Relaxed structures from a DFT study of the reaction C-H* + Hf(NMe2)4 → C-Hf(NMe2)3* + HNMe2 (ligand exchange on a hydrogen-ended surface) on diamond(111), with one H on each top C atom

They can include metastable forms and reference structures, such as a clean host or a free molecule. Learned potentials proposed many of the starting structures, and made any amorphous part.

A slab (C96H32), relaxed in r2SCAN+rVV10 with the first 48 atoms held:
128
Lattice="10.0616 0 0 -5.0308 8.7136 0 0 0 27.5" pbc="T T F"
H 1.258 0.726 6
H 3.773 0.726 6
H 6.288 0.726 6
H 8.804 0.726 6
H 0 2.905 6
H 2.515 2.905 6
H 5.031 2.905 6
H 7.546 2.905 6
H -1.258 5.083 6
H 1.258 5.083 6
H 3.773 5.083 6
H 6.288 5.083 6
H -2.515 7.261 6
H 0 7.261 6
H 2.515 7.261 6
H 5.031 7.261 6
C 1.258 0.726 7.101
C 3.773 0.726 7.101
C 6.288 0.726 7.101
C 8.804 0.726 7.101
C 0 2.905 7.101
C 2.515 2.905 7.101
C 5.031 2.905 7.101
C 7.546 2.905 7.101
C -1.258 5.083 7.101
C 1.258 5.083 7.101
C 3.773 5.083 7.101
C 6.288 5.083 7.101
C -2.515 7.261 7.101
C 0 7.261 7.101
C 2.515 7.261 7.101
C 5.031 7.261 7.101
C 0 0 7.614
C 2.515 0 7.614
C 5.031 0 7.614
C 7.546 0 7.614
C -1.258 2.178 7.614
C 1.258 2.178 7.614
C 3.773 2.178 7.614
C 6.288 2.178 7.614
C -2.515 4.357 7.614
C 0 4.357 7.614
C 2.515 4.357 7.614
C 5.031 4.357 7.614
C -3.773 6.535 7.614
C -1.258 6.535 7.614
C 1.258 6.535 7.614
C 3.773 6.535 7.614
C 0 0 9.155
C 2.515 0 9.155
C 5.031 0 9.155
C 7.546 0 9.155
C -1.258 2.178 9.155
C 1.258 2.178 9.155
C 3.773 2.179 9.155
C 6.288 2.178 9.155
C -2.516 4.357 9.155
C 0 4.357 9.155
C 2.515 4.357 9.155
C 5.031 4.357 9.155
C -3.773 6.535 9.155
C -1.258 6.535 9.155
C 1.258 6.535 9.155
C 3.773 6.535 9.155
C 0 1.452 9.667
C 2.515 1.453 9.667
C 5.031 1.452 9.667
C 7.546 1.452 9.667
C -1.258 3.631 9.667
C 1.258 3.631 9.667
C 3.773 3.631 9.667
C 6.288 3.631 9.667
C -2.515 5.809 9.667
C 0 5.809 9.667
C 2.515 5.809 9.667
C 5.031 5.809 9.667
C -3.773 7.988 9.667
C -1.258 7.988 9.667
C 1.258 7.987 9.667
C 3.773 7.987 9.668
C 0 1.452 11.215
C 2.515 1.452 11.215
C 5.031 1.452 11.215
C 7.546 1.452 11.215
C -1.258 3.631 11.215
C 1.257 3.631 11.215
C 3.773 3.631 11.215
C 6.288 3.631 11.215
C -2.516 5.809 11.215
C 0 5.809 11.215
C 2.515 5.809 11.215
C 5.031 5.809 11.215
C -3.773 7.988 11.215
C -1.258 7.988 11.215
C 1.258 7.987 11.215
C 3.773 7.988 11.215
C 1.257 0.726 11.702
C 3.773 0.726 11.702
C 6.289 0.726 11.702
C 8.804 0.726 11.702
C 0 2.904 11.702
C 2.515 2.905 11.702
C 5.031 2.905 11.702
C 7.546 2.905 11.702
C -1.258 5.083 11.702
C 1.258 5.083 11.702
C 3.773 5.083 11.702
C 6.289 5.083 11.702
C -2.516 7.261 11.702
C 0 7.262 11.702
C 2.515 7.261 11.702
C 5.031 7.262 11.702
H 1.257 0.727 12.806
H 3.773 0.726 12.806
H 6.289 0.725 12.806
H 8.802 0.725 12.806
H -0.001 2.905 12.806
H 2.516 2.905 12.806
H 5.031 2.905 12.806
H 7.547 2.906 12.806
H -1.258 5.084 12.806
H 1.257 5.082 12.806
H 3.773 5.082 12.806
H 6.288 5.082 12.806
H -2.515 7.261 12.806
H 0 7.261 12.806
H 2.515 7.261 12.806
H 5.031 7.262 12.806

A slab (C104H56HfN4), relaxed in r2SCAN+rVV10 with the first 48 atoms held:
165
Lattice="10.0616 0 0 -5.0308 8.7136 0 0 0 27.5" pbc="T T F"
H 1.258 0.726 6
H 3.773 0.726 6
H 6.288 0.726 6
H 8.804 0.726 6
H 0 2.905 6
H 2.515 2.905 6
H 5.031 2.905 6
H 7.546 2.905 6
H -1.258 5.083 6
H 1.258 5.083 6
H 3.773 5.083 6
H 6.288 5.083 6
H -2.515 7.261 6
H 0 7.261 6
H 2.515 7.261 6
H 5.031 7.261 6
C 1.258 0.726 7.101
C 3.773 0.726 7.101
C 6.288 0.726 7.101
C 8.804 0.726 7.101
C 0 2.905 7.101
C 2.515 2.905 7.101
C 5.031 2.905 7.101
C 7.546 2.905 7.101
C -1.258 5.083 7.101
C 1.258 5.083 7.101
C 3.773 5.083 7.101
C 6.288 5.083 7.101
C -2.515 7.261 7.101
C 0 7.261 7.101
C 2.515 7.261 7.101
C 5.031 7.261 7.101
C 0 0 7.614
C 2.515 0 7.614
C 5.031 0 7.614
C 7.546 0 7.614
C -1.258 2.178 7.614
C 1.258 2.178 7.614
C 3.773 2.178 7.614
C 6.288 2.178 7.614
C -2.515 4.357 7.614
C 0 4.357 7.614
C 2.515 4.357 7.614
C 5.031 4.357 7.614
C -3.773 6.535 7.614
C -1.258 6.535 7.614
C 1.258 6.535 7.614
C 3.773 6.535 7.614
C 0 0 9.155
C 2.515 0 9.155
C 5.031 0 9.155
C 7.546 0 9.155
C -1.258 2.178 9.155
C 1.258 2.178 9.155
C 3.773 2.178 9.155
C 6.288 2.178 9.155
C -2.515 4.357 9.155
C 0 4.357 9.155
C 2.515 4.357 9.155
C 5.031 4.357 9.155
C -3.773 6.535 9.155
C -1.258 6.535 9.155
C 1.258 6.535 9.155
C 3.773 6.535 9.155
C 0 1.452 9.667
C 2.516 1.452 9.667
C 5.031 1.452 9.668
C 7.546 1.452 9.667
C -1.258 3.631 9.667
C 1.258 3.631 9.668
C 3.773 3.631 9.668
C 6.289 3.631 9.667
C -2.516 5.809 9.667
C 0 5.809 9.667
C 2.515 5.809 9.667
C 5.031 5.809 9.667
C -3.773 7.988 9.668
C -1.258 7.988 9.667
C 1.258 7.988 9.667
C 3.773 7.988 9.667
C 0 1.453 11.215
C 2.516 1.452 11.214
C 5.03 1.452 11.215
C 7.546 1.452 11.215
C -1.258 3.631 11.213
C 1.258 3.631 11.216
C 3.773 3.63 11.216
C 6.289 3.631 11.215
C -2.515 5.809 11.215
C 0 5.809 11.215
C 2.515 5.809 11.215
C 5.031 5.809 11.214
C -3.773 7.988 11.217
C -1.258 7.988 11.214
C 1.257 7.988 11.215
C 3.773 7.988 11.215
C 1.258 0.728 11.702
C 3.773 0.726 11.703
C 6.288 0.727 11.702
C 8.804 0.726 11.702
C -0.001 2.904 11.702
C 2.516 2.903 11.703
C 5.031 2.904 11.702
C 7.547 2.905 11.701
C -1.258 5.082 11.701
C 1.257 5.083 11.703
C 3.773 5.083 11.702
C 6.288 5.083 11.702
C -2.514 7.261 11.702
C -0.001 7.262 11.701
C 2.515 7.261 11.702
C 5.03 7.261 11.701
H 1.26 0.737 12.806
H 3.772 0.724 12.809
H 6.286 0.729 12.807
H 8.804 0.726 12.807
H -0.004 2.903 12.806
H 2.518 2.895 12.806
H 5.033 2.902 12.806
H 7.549 2.905 12.806
H -1.26 5.079 12.804
H 1.258 5.086 12.808
H 3.773 5.086 12.807
H 6.288 5.084 12.808
H -2.505 7.259 12.806
H -0.006 7.267 12.804
H 2.516 7.26 12.807
H 5.024 7.256 12.804
H -3.671 8.024 14.629
H 1.344 3.449 14.674
H 3.833 3.581 14.693
H -0.464 6.098 14.653
H 1.097 8.02 14.722
H 4.711 8.251 15.125
H 5.492 6.666 15.314
C -4.407 7.753 15.402
C -0.862 6.42 15.628
H 0.547 2.258 15.717
C 1.395 2.945 15.651
C 3.776 3.132 15.696
H -1.916 6.132 15.668
C 0.684 8.236 15.72
N 2.645 2.239 15.83
N -0.705 7.845 15.829
H 5.84 0.596 15.897
H 4.719 2.602 15.869
H 1.258 3.727 16.416
H 3.728 3.962 16.42
H -0.325 5.838 16.395
H 1.314 7.705 16.452
Hf 2.884 0.363 16.615
N -3.939 8.14 16.715
H 4.223 8.322 17.616
H 4.976 6.73 17.793
C 5.187 7.811 17.761
N 3.493 0.721 18.517
H 2.648 2.638 18.661
H -0.54 7.595 18.709
H -4.475 8.108 18.732
C 3.239 1.939 19.258
C -0.736 8.503 19.284
H 4.175 2.443 19.541
H 5.266 0.226 19.565
H 2.687 1.738 20.188
H -1.24 8.209 20.217

A slab (C104H56HfN4), relaxed in r2SCAN+rVV10 with the first 48 atoms held:
165
Lattice="10.0616 0 0 -5.0308 8.7136 0 0 0 27.5" pbc="T T F"
H 1.258 0.726 6
H 3.773 0.726 6
H 6.288 0.726 6
H 8.804 0.726 6
H 0 2.905 6
H 2.515 2.905 6
H 5.031 2.905 6
H 7.546 2.905 6
H -1.258 5.083 6
H 1.258 5.083 6
H 3.773 5.083 6
H 6.288 5.083 6
H -2.515 7.261 6
H 0 7.261 6
H 2.515 7.261 6
H 5.031 7.261 6
C 1.258 0.726 7.101
C 3.773 0.726 7.101
C 6.288 0.726 7.101
C 8.804 0.726 7.101
C 0 2.905 7.101
C 2.515 2.905 7.101
C 5.031 2.905 7.101
C 7.546 2.905 7.101
C -1.258 5.083 7.101
C 1.258 5.083 7.101
C 3.773 5.083 7.101
C 6.288 5.083 7.101
C -2.515 7.261 7.101
C 0 7.261 7.101
C 2.515 7.261 7.101
C 5.031 7.261 7.101
C 0 0 7.614
C 2.515 0 7.614
C 5.031 0 7.614
C 7.546 0 7.614
C -1.258 2.178 7.614
C 1.258 2.178 7.614
C 3.773 2.178 7.614
C 6.288 2.178 7.614
C -2.515 4.357 7.614
C 0 4.357 7.614
C 2.515 4.357 7.614
C 5.031 4.357 7.614
C -3.773 6.535 7.614
C -1.258 6.535 7.614
C 1.258 6.535 7.614
C 3.773 6.535 7.614
C 0 0 9.155
C 2.515 0 9.154
C 5.031 0 9.155
C 7.546 0 9.155
C -1.258 2.178 9.155
C 1.258 2.178 9.155
C 3.773 2.178 9.155
C 6.288 2.179 9.155
C -2.515 4.357 9.155
C 0 4.357 9.155
C 2.515 4.357 9.155
C 5.031 4.357 9.155
C -3.773 6.535 9.154
C -1.258 6.535 9.155
C 1.258 6.535 9.155
C 3.773 6.535 9.155
C 0 1.452 9.668
C 2.516 1.452 9.668
C 5.031 1.452 9.668
C 7.546 1.452 9.667
C -1.258 3.631 9.667
C 1.258 3.631 9.668
C 3.773 3.631 9.668
C 6.289 3.631 9.668
C -2.515 5.809 9.667
C 0 5.809 9.667
C 2.515 5.809 9.668
C 5.031 5.809 9.668
C -3.773 7.987 9.666
C -1.258 7.988 9.667
C 1.258 7.988 9.668
C 3.773 7.987 9.668
C 0.001 1.452 11.216
C 2.516 1.451 11.215
C 5.03 1.452 11.215
C 7.546 1.452 11.215
C -1.258 3.631 11.215
C 1.258 3.631 11.216
C 3.773 3.631 11.216
C 6.289 3.631 11.217
C -2.515 5.81 11.213
C -0.001 5.81 11.215
C 2.515 5.809 11.216
C 5.031 5.81 11.215
C -3.773 7.987 11.213
C -1.258 7.988 11.213
C 1.257 7.988 11.216
C 3.773 7.987 11.215
C 1.259 0.724 11.701
C 3.773 0.725 11.703
C 6.288 0.727 11.702
C 8.804 0.725 11.702
C 0 2.905 11.702
C 2.515 2.904 11.702
C 5.03 2.904 11.702
C 7.547 2.904 11.702
C -1.258 5.084 11.702
C 1.257 5.083 11.702
C 3.774 5.083 11.702
C 6.289 5.085 11.702
C -2.515 7.262 11.7
C -0.002 7.262 11.701
C 2.516 7.261 11.702
C 5.032 7.262 11.703
H 1.265 0.712 12.801
H 3.773 0.719 12.809
H 6.287 0.731 12.807
H 8.8 0.721 12.807
H 0 2.909 12.807
H 2.515 2.904 12.807
H 5.027 2.902 12.807
H 7.551 2.901 12.807
H -1.263 5.088 12.808
H 1.257 5.083 12.807
H 3.774 5.084 12.808
H 6.295 5.094 12.803
H -2.515 7.263 12.806
H -0.013 7.264 12.801
H 2.518 7.26 12.807
H 5.038 7.264 12.808
H 0.171 1.406 14.591
H 6.381 3.728 14.612
H 1.101 8.051 14.653
H 1.875 1.559 15.027
H 0.438 6.444 14.953
H -1.212 3.954 15.081
H 5.305 5.029 15.128
H 4.018 7.957 15.118
C 0.909 1.184 15.375
H 4.819 1.346 15.413
C 6.167 4.429 15.431
C 0.563 7.437 15.391
N -2.755 5.268 15.723
N -0.712 8.021 15.733
N -4.058 8.485 15.661
C -1.569 4.473 15.985
C 4.694 7.952 15.988
C 4.486 0.666 16.214
Hf -2.543 7.235 16.197
H 0.611 1.768 16.264
H 5.876 3.824 16.304
H -0.742 5.1 16.345
H 4.767 6.914 16.337
H 1.223 7.346 16.27
H 3.543 1.069 16.604
H -1.752 3.708 16.755
H 4.209 8.526 16.792
H 5.224 0.726 17.03
N -2.702 7.283 18.236
H 1.677 0.568 18.283
H -2.111 5.297 18.582
C -3.068 8.477 18.967
C -2.376 6.2 19.136
H 2.787 0.134 19.596
H -3.925 8.295 19.634
H -3.225 5.948 19.79
H -1.528 6.45 19.794

A slab (C104H56HfN4), relaxed in r2SCAN+rVV10 with the first 48 atoms held:
165
Lattice="10.0616 0 0 -5.0308 8.7136 0 0 0 27.5" pbc="T T F"
H 1.258 0.726 6
H 3.773 0.726 6
H 6.288 0.726 6
H 8.804 0.726 6
H 0 2.905 6
H 2.515 2.905 6
H 5.031 2.905 6
H 7.546 2.905 6
H -1.258 5.083 6
H 1.258 5.083 6
H 3.773 5.083 6
H 6.288 5.083 6
H -2.515 7.261 6
H 0 7.261 6
H 2.515 7.261 6
H 5.031 7.261 6
C 1.258 0.726 7.101
C 3.773 0.726 7.101
C 6.288 0.726 7.101
C 8.804 0.726 7.101
C 0 2.905 7.101
C 2.515 2.905 7.101
C 5.031 2.905 7.101
C 7.546 2.905 7.101
C -1.258 5.083 7.101
C 1.258 5.083 7.101
C 3.773 5.083 7.101
C 6.288 5.083 7.101
C -2.515 7.261 7.101
C 0 7.261 7.101
C 2.515 7.261 7.101
C 5.031 7.261 7.101
C 0 0 7.614
C 2.515 0 7.614
C 5.031 0 7.614
C 7.546 0 7.614
C -1.258 2.178 7.614
C 1.258 2.178 7.614
C 3.773 2.178 7.614
C 6.288 2.178 7.614
C -2.515 4.357 7.614
C 0 4.357 7.614
C 2.515 4.357 7.614
C 5.031 4.357 7.614
C -3.773 6.535 7.614
C -1.258 6.535 7.614
C 1.258 6.535 7.614
C 3.773 6.535 7.614
C 0 0 9.155
C 2.515 0 9.155
C 5.031 0 9.155
C 7.546 0 9.155
C -1.258 2.178 9.155
C 1.258 2.178 9.155
C 3.773 2.178 9.155
C 6.288 2.179 9.155
C -2.515 4.357 9.155
C 0 4.357 9.155
C 2.515 4.357 9.155
C 5.031 4.357 9.155
C -3.773 6.535 9.155
C -1.258 6.535 9.155
C 1.258 6.535 9.155
C 3.773 6.535 9.155
C 0 1.452 9.668
C 2.516 1.452 9.667
C 5.031 1.452 9.666
C 7.546 1.453 9.667
C -1.258 3.631 9.668
C 1.258 3.631 9.667
C 3.773 3.631 9.668
C 6.289 3.631 9.667
C -2.516 5.809 9.668
C 0 5.809 9.668
C 2.515 5.809 9.667
C 5.031 5.809 9.668
C -3.773 7.987 9.668
C -1.258 7.987 9.667
C 1.258 7.988 9.667
C 3.773 7.987 9.668
C 0 1.452 11.216
C 2.515 1.452 11.215
C 5.031 1.452 11.213
C 7.546 1.452 11.213
C -1.258 3.631 11.215
C 1.258 3.631 11.215
C 3.773 3.631 11.216
C 6.288 3.631 11.215
C -2.516 5.809 11.215
C 0 5.809 11.216
C 2.516 5.809 11.214
C 5.031 5.81 11.215
C -3.773 7.987 11.215
C -1.258 7.987 11.215
C 1.258 7.988 11.214
C 3.773 7.987 11.215
C 1.259 0.725 11.703
C 3.773 0.726 11.701
C 6.288 0.726 11.7
C 8.802 0.726 11.7
C 0 2.905 11.702
C 2.515 2.904 11.702
C 5.031 2.903 11.7
C 7.546 2.904 11.701
C -1.259 5.083 11.703
C 1.259 5.083 11.701
C 3.774 5.085 11.702
C 6.288 5.083 11.704
C -2.515 7.261 11.704
C 0 7.263 11.7
C 2.515 7.261 11.702
C 5.031 7.261 11.704
H 1.266 0.717 12.806
H 3.773 0.726 12.807
H 6.288 0.727 12.806
H 8.796 0.726 12.801
H 0.001 2.908 12.807
H 2.513 2.903 12.807
H 5.032 2.897 12.801
H 7.546 2.903 12.807
H -1.268 5.083 12.807
H 1.264 5.08 12.806
H 3.775 5.094 12.806
H 6.288 5.088 12.809
H -2.518 7.261 12.81
H 0.001 7.267 12.802
H 2.515 7.26 12.808
H 5.035 7.259 12.809
H 0.019 1.192 14.566
H 3.94 3.872 14.62
H -0.033 5.813 14.59
H 5.67 3.658 14.888
H 4.133 8.47 15.031
H 2.472 1.274 15.105
H -1.398 3.748 15.089
H -0.638 7.373 15.153
C -0.127 0.453 15.367
C 4.744 3.994 15.36
C -0.524 6.323 15.432
H 2.82 5.905 15.544
N -1.804 5.729 15.74
N -3.931 8.471 15.677
N 4.854 5.365 15.8
C 2.172 0.685 15.986
C -1.68 4.306 15.996
H -0.516 1.007 16.239
H 4.514 3.309 16.194
Hf -3.598 6.544 16.241
H 3.062 0.152 16.342
C 3.59 5.841 16.33
H 0.166 6.266 16.289
H 7.434 3.884 16.354
H 1.883 1.394 16.778
H -0.92 4.093 16.763
H 3.692 6.845 16.761
H 3.202 5.185 17.124
N -3.522 6.74 18.275
H 5.137 8.305 18.326
H -2.083 5.248 18.611
C -4.358 7.665 19.009
C -2.725 5.931 19.17
H 4.981 7.146 19.659
H -3.759 8.325 19.656
H 6.712 5.327 19.847
H -2.073 6.552 19.804

A slab (C104H56HfN4), relaxed in r2SCAN+rVV10 with the first 48 atoms held:
165
Lattice="10.0616 0 0 -5.0308 8.7136 0 0 0 27.5" pbc="T T F"
H 1.258 0.726 6
H 3.773 0.726 6
H 6.288 0.726 6
H 8.804 0.726 6
H 0 2.904 6
H 2.515 2.904 6
H 5.031 2.904 6
H 7.546 2.904 6
H -1.258 5.083 6
H 1.258 5.083 6
H 3.773 5.083 6
H 6.288 5.083 6
H -2.515 7.261 6
H 0 7.261 6
H 2.515 7.261 6
H 5.031 7.261 6
C 1.258 0.726 7.101
C 3.773 0.726 7.101
C 6.288 0.726 7.101
C 8.804 0.726 7.101
C 0 2.904 7.101
C 2.515 2.904 7.101
C 5.031 2.904 7.101
C 7.546 2.904 7.101
C -1.258 5.083 7.101
C 1.258 5.083 7.101
C 3.773 5.083 7.101
C 6.288 5.083 7.101
C -2.515 7.261 7.101
C 0 7.261 7.101
C 2.515 7.261 7.101
C 5.031 7.261 7.101
C 0 0 7.614
C 2.515 0 7.614
C 5.031 0 7.614
C 7.546 0 7.614
C -1.258 2.178 7.614
C 1.258 2.178 7.614
C 3.773 2.178 7.614
C 6.288 2.178 7.614
C -2.515 4.357 7.614
C 0 4.357 7.614
C 2.515 4.357 7.614
C 5.031 4.357 7.614
C -3.773 6.535 7.614
C -1.258 6.535 7.614
C 1.258 6.535 7.614
C 3.773 6.535 7.614
C 0 0 9.155
C 2.515 0 9.155
C 5.031 0 9.154
C 7.546 0 9.155
C -1.258 2.178 9.155
C 1.258 2.178 9.155
C 3.773 2.178 9.155
C 6.288 2.178 9.154
C -2.515 4.357 9.155
C 0 4.357 9.155
C 2.515 4.357 9.155
C 5.031 4.357 9.154
C -3.773 6.535 9.155
C -1.258 6.535 9.155
C 1.258 6.535 9.155
C 3.773 6.535 9.155
C 0 1.452 9.667
C 2.515 1.452 9.667
C 5.031 1.452 9.667
C 7.546 1.452 9.667
C -1.258 3.631 9.667
C 1.258 3.631 9.667
C 3.773 3.631 9.667
C 6.288 3.631 9.666
C -2.515 5.809 9.667
C 0 5.809 9.667
C 2.515 5.809 9.667
C 5.031 5.809 9.667
C -3.773 7.988 9.667
C -1.258 7.988 9.667
C 1.258 7.987 9.667
C 3.773 7.987 9.668
C 0 1.452 11.214
C 2.515 1.452 11.215
C 5.031 1.452 11.215
C 7.546 1.452 11.214
C -1.258 3.63 11.215
C 1.258 3.63 11.215
C 3.773 3.631 11.215
C 6.288 3.631 11.213
C -2.516 5.809 11.216
C 0 5.809 11.215
C 2.515 5.809 11.214
C 5.031 5.809 11.214
C -3.773 7.988 11.214
C -1.258 7.988 11.215
C 1.257 7.987 11.214
C 3.773 7.988 11.216
C 1.257 0.726 11.703
C 3.773 0.727 11.702
C 6.289 0.726 11.701
C 8.804 0.727 11.701
C 0 2.903 11.701
C 2.516 2.904 11.702
C 5.031 2.905 11.701
C 7.545 2.904 11.701
C -1.258 5.083 11.703
C 1.258 5.083 11.701
C 3.773 5.083 11.702
C 6.288 5.082 11.701
C -2.516 7.262 11.701
C 0 7.261 11.701
C 2.515 7.261 11.701
C 5.032 7.261 11.702
H 1.255 0.725 12.809
H 3.771 0.729 12.806
H 6.29 0.725 12.807
H 8.805 0.736 12.806
H 0.003 2.896 12.804
H 2.518 2.902 12.806
H 5.032 2.906 12.806
H 7.542 2.904 12.805
H -1.256 5.084 12.808
H 1.257 5.085 12.806
H 3.773 5.083 12.807
H 6.285 5.079 12.804
H -2.521 7.268 12.804
H 0.002 7.26 12.807
H 2.509 7.257 12.803
H 5.041 7.259 12.806
H -1.198 3.25 14.639
H -2.885 6.079 14.647
H 3.891 8.069 14.639
H 1.283 3.503 14.71
H -1.392 8.068 14.732
H 3.076 6.615 15.222
H 2.216 8.171 15.19
C 3.189 7.697 15.401
C -1.144 2.784 15.635
C -3.27 6.361 15.638
H 8.098 2.065 15.711
C 1.224 3.079 15.724
H 5.75 6.035 15.697
C -1.789 8.231 15.746
N 0.132 2.138 15.859
H 2.186 2.6 15.933
N -3.16 7.786 15.873
H 3.333 0.587 15.963
H -1.327 3.585 16.369
H 1.118 3.925 16.423
H -2.693 5.782 16.378
H -1.122 7.697 16.443
Hf 0.405 0.27 16.657
N 3.673 7.992 16.733
H 2.649 6.426 17.712
H 1.789 7.973 17.685
C 2.788 7.517 17.767
N 1.008 0.622 18.562
H -0.008 2.453 18.725
H -2.848 7.604 18.726
H 3.192 7.759 18.75
C 0.641 1.803 19.317
C -3.136 8.475 19.318
H 2.815 0.289 19.614
H 1.526 2.387 19.611
H 0.105 1.542 20.242
H -3.612 8.114 20.242

A slab (C102H49HfN3), relaxed in r2SCAN+rVV10 with the first 48 atoms held:
155
Lattice="10.0616 0 0 -5.0308 8.7136 0 0 0 27.5" pbc="T T F"
H 1.258 0.726 6
H 3.773 0.726 6
H 6.288 0.726 6
H 8.804 0.726 6
H 0 2.905 6
H 2.515 2.905 6
H 5.031 2.905 6
H 7.546 2.905 6
H -1.258 5.083 6
H 1.258 5.083 6
H 3.773 5.083 6
H 6.288 5.083 6
H -2.515 7.261 6
H 0 7.261 6
H 2.515 7.261 6
H 5.031 7.261 6
C 1.258 0.726 7.101
C 3.773 0.726 7.101
C 6.288 0.726 7.101
C 8.804 0.726 7.101
C 0 2.905 7.101
C 2.515 2.905 7.101
C 5.031 2.905 7.101
C 7.546 2.905 7.101
C -1.258 5.083 7.101
C 1.258 5.083 7.101
C 3.773 5.083 7.101
C 6.288 5.083 7.101
C -2.515 7.261 7.101
C 0 7.261 7.101
C 2.515 7.261 7.101
C 5.031 7.261 7.101
C 0 0 7.614
C 2.515 0 7.614
C 5.031 0 7.614
C 7.546 0 7.614
C -1.258 2.178 7.614
C 1.258 2.178 7.614
C 3.773 2.178 7.614
C 6.288 2.178 7.614
C -2.515 4.357 7.614
C 0 4.357 7.614
C 2.515 4.357 7.614
C 5.031 4.357 7.614
C -3.773 6.535 7.614
C -1.258 6.535 7.614
C 1.258 6.535 7.614
C 3.773 6.535 7.614
C 0.002 0.001 9.158
C 2.514 0.001 9.159
C 5.03 0 9.154
C 7.546 0 9.153
C -1.256 2.177 9.157
C 1.258 2.176 9.159
C 3.771 2.177 9.158
C 6.289 2.178 9.153
C -2.515 4.357 9.151
C 0 4.356 9.154
C 2.515 4.356 9.154
C 5.031 4.357 9.153
C -3.773 6.537 9.157
C -1.258 6.536 9.154
C 1.258 6.535 9.154
C 3.773 6.535 9.153
C 2.512 1.45 9.679
C 0.004 1.45 9.677
C 5.03 1.452 9.666
C 7.546 1.453 9.664
C -1.258 3.631 9.664
C 1.258 3.63 9.667
C 3.772 3.63 9.666
C 6.29 3.632 9.661
C -2.515 5.809 9.664
C 0 5.809 9.666
C 2.515 5.809 9.666
C 5.031 5.808 9.664
C -3.773 7.991 9.677
C -1.258 7.988 9.667
C 1.258 7.988 9.666
C 3.773 7.987 9.664
C 0.008 1.447 11.235
C 2.504 1.445 11.241
C 5.032 1.452 11.212
C 7.545 1.453 11.21
C -1.258 3.632 11.209
C 1.257 3.631 11.213
C 3.774 3.631 11.213
C 6.292 3.632 11.203
C -2.514 5.808 11.209
C 0 5.809 11.214
C 2.515 5.809 11.214
C 5.03 5.808 11.209
C -3.774 7.997 11.235
C -1.258 7.986 11.213
C 1.257 7.987 11.214
C 3.772 7.987 11.207
C 3.775 0.725 11.702
C 6.288 0.727 11.699
C 8.8 0.725 11.693
C -0.003 2.908 11.698
C 2.515 2.906 11.702
C 5.037 2.908 11.688
C 7.546 2.906 11.694
C -1.259 5.082 11.697
C 1.258 5.083 11.7
C 3.774 5.082 11.699
C 6.29 5.082 11.694
C -2.514 7.257 11.698
C 0 7.261 11.701
C 2.516 7.261 11.697
C 5.028 7.258 11.693
C 1.254 0.723 11.795
H 3.796 0.707 12.812
H 6.288 0.728 12.804
H 8.779 0.724 12.794
H -0.013 2.928 12.801
H 2.508 2.934 12.811
H 5.068 2.923 12.786
H 7.545 2.91 12.8
H -1.26 5.081 12.802
H 1.257 5.082 12.806
H 3.774 5.082 12.804
H 6.293 5.079 12.799
H -2.501 7.238 12.801
H 5.015 7.24 12.794
H 0 7.261 12.807
H 2.516 7.262 12.804
Hf 1.208 0.687 14.212
H 4.163 2.464 14.191
H 8.168 0.099 14.828
H 7.518 1.737 14.783
H 5.237 5.632 14.77
H 4.156 7.023 14.823
H -2.418 5.95 14.928
N -0.441 1.624 14.965
H -1.059 3.645 14.952
N -3.854 7.501 14.959
C 8.298 1.103 15.234
C 3.905 2.284 15.229
C 5.088 6.624 15.226
N 2.68 1.534 15.328
H 0.663 3.394 15.282
H -1.77 7.559 15.287
C -2.626 6.899 15.449
C -0.336 2.986 15.459
H 4.747 1.75 15.698
H 3.823 3.262 15.73
H 8.095 1.057 16.316
H 4.948 6.468 16.307
H -0.541 3.045 16.538
H -2.685 6.675 16.525
C 2.354 1.317 16.735
H 1.422 0.754 16.85
H 3.147 0.75 17.243
H 2.232 2.272 17.265
